Relaxed surfaces of LaRu2B2 (Fddd)

Miller indices refer to the conventional cell with roughly a = 6.5 Å, b = 9.2 Å, c = 10.2 Å. A slab's termination, or an adsorbate's site, needn't be the most stable one. Unless it was free, the lattice is the bulk crystal's, which may come from another functional.

A (101) slab (12 B, 6 La and 12 Ru atoms), relaxed in r2SCAN:
30
Lattice="6.0246 0 0 0 9.1696 0 0 0 22.6113" pbc="T T F"
Ru 3.266 3.591 7.876
Ru 0.253 5.578 7.876
La 1.418 1.278 8.653
B 4.141 2.013 8.745
B 1.445 4.071 8.668
B 4.458 5.098 8.668
B 1.129 7.157 8.745
La 4.431 7.892 8.653
Ru 5.592 3.377 9.342
Ru 2.58 5.792 9.342
Ru 4.598 1.064 10.515
Ru 1.586 8.105 10.515
B 2.764 0.585 11.306
B 5.776 2.67 11.306
La 2.764 3.489 11.306
La 5.776 5.681 11.306
B 2.764 6.499 11.306
B 5.776 8.584 11.306
Ru 0.93 1.064 12.097
Ru 3.942 8.105 12.097
Ru 5.96 3.377 13.27
Ru 2.948 5.792 13.27
B 1.386 2.013 13.866
B 4.082 4.071 13.943
B 1.07 5.098 13.943
B 4.398 7.157 13.866
La 4.109 1.278 13.958
La 1.097 7.892 13.958
Ru 2.262 3.591 14.736
Ru 5.274 5.578 14.736

A (101) slab with H added as an adsorbate (12 B, 1 H, 6 La and 12 Ru atoms), relaxed in r2SCAN with the first 18 atoms held:
31
Lattice="6.0246 0 0 0 9.1696 0 0 0 22.6113" pbc="T T F"
Ru 3.266 3.591 6.626
Ru 0.253 5.578 6.626
La 1.418 1.278 7.403
B 1.445 4.071 7.418
B 4.458 5.098 7.418
La 4.431 7.892 7.403
B 4.141 2.013 7.495
B 1.129 7.157 7.495
Ru 5.592 3.377 8.092
Ru 2.58 5.792 8.092
Ru 4.598 1.064 9.265
Ru 1.586 8.105 9.265
B 2.764 0.585 10.056
B 5.776 2.67 10.056
La 2.764 3.489 10.056
La 5.776 5.681 10.056
B 2.764 6.499 10.056
B 5.776 8.584 10.056
Ru 0.932 1.07 10.847
Ru 3.94 8.096 10.839
Ru 5.906 3.374 12.029
Ru 2.946 5.749 11.999
B 4.439 7.103 12.541
B 1.401 2.046 12.588
La 4.127 1.278 12.695
B 1.06 5.096 12.697
B 4.067 4.043 12.766
La 1.152 7.833 12.795
Ru 2.233 3.594 13.51
Ru 5.307 5.633 13.501
H 6.005 6.484 14.793

A (101) slab with H added as an adsorbate (12 B, 1 H, 6 La and 12 Ru atoms), relaxed in r2SCAN with the first 18 atoms held:
31
Lattice="6.0246 0 0 0 9.1696 0 0 0 22.6113" pbc="T T F"
Ru 3.266 3.591 6.626
Ru 0.253 5.578 6.626
La 1.418 1.278 7.403
B 1.445 4.071 7.418
B 4.458 5.098 7.418
La 4.431 7.892 7.403
B 4.141 2.013 7.495
B 1.129 7.157 7.495
Ru 5.592 3.377 8.092
Ru 2.58 5.792 8.092
Ru 4.598 1.064 9.265
Ru 1.586 8.105 9.265
B 2.764 0.585 10.056
B 5.776 2.67 10.056
La 2.764 3.489 10.056
La 5.776 5.681 10.056
B 2.764 6.499 10.056
B 5.776 8.584 10.056
Ru 3.943 8.107 10.841
Ru 0.931 1.054 10.855
Ru 5.949 3.375 12.01
Ru 2.938 5.81 12.028
B 1.362 1.99 12.637
B 4.408 7.157 12.61
La 4.115 1.275 12.676
B 4.074 4.067 12.675
B 1.069 5.109 12.679
La 1.109 7.885 12.728
Ru 2.246 3.598 13.453
Ru 5.275 5.57 13.475
H 1.784 1.77 13.919

A (101) slab (12 B, 6 La and 12 Ru atoms), relaxed in HSE06+D4 with the first 18 atoms held:
30
Lattice="6.0246 0 0 0 9.1696 0 0 0 22.6113" pbc="T T F"
Ru 3.266 3.591 6.626
Ru 0.253 5.578 6.626
La 1.418 1.278 7.403
B 1.445 4.071 7.418
B 4.458 5.098 7.418
La 4.431 7.892 7.403
B 4.141 2.013 7.495
B 1.129 7.157 7.495
Ru 5.592 3.377 8.092
Ru 2.58 5.792 8.092
Ru 4.598 1.064 9.265
Ru 1.586 8.105 9.265
B 2.764 0.585 10.056
B 5.776 2.67 10.056
La 2.764 3.489 10.056
La 5.776 5.681 10.056
B 2.764 6.499 10.056
B 5.776 8.584 10.056
Ru 0.938 1.076 10.808
Ru 3.95 8.093 10.808
Ru 6.008 3.391 11.981
Ru 2.995 5.778 11.981
B 1.445 2.046 12.521
B 4.458 7.123 12.521
La 4.146 1.275 12.589
B 4.129 4.074 12.613
B 1.117 5.095 12.613
La 1.134 7.894 12.589
Ru 2.316 3.588 13.417
Ru 5.328 5.581 13.417

A (101) slab with H added as an adsorbate (12 B, 1 H, 6 La and 12 Ru atoms), relaxed in HSE06+D4 with the first 18 atoms held:
31
Lattice="6.0246 0 0 0 9.1696 0 0 0 22.6113" pbc="T T F"
Ru 3.266 3.591 6.626
Ru 0.253 5.578 6.626
La 1.418 1.278 7.403
B 1.445 4.071 7.418
B 4.458 5.098 7.418
La 4.431 7.892 7.403
B 4.141 2.013 7.495
B 1.129 7.157 7.495
Ru 5.592 3.377 8.092
Ru 2.58 5.792 8.092
Ru 4.598 1.064 9.265
Ru 1.586 8.105 9.265
B 2.764 0.585 10.056
B 5.776 2.67 10.056
La 2.764 3.489 10.056
La 5.776 5.681 10.056
B 2.764 6.499 10.056
B 5.776 8.584 10.056
Ru 0.941 1.087 10.817
Ru 3.941 8.083 10.804
Ru 5.943 3.39 11.992
Ru 2.988 5.731 11.955
B 1.461 2.1 12.491
B 4.486 7.076 12.454
La 4.151 1.277 12.574
B 1.1 5.105 12.619
B 4.106 4.036 12.69
La 1.171 7.835 12.664
Ru 2.278 3.608 13.446
Ru 5.344 5.63 13.423
H 0.068 6.571 14.621
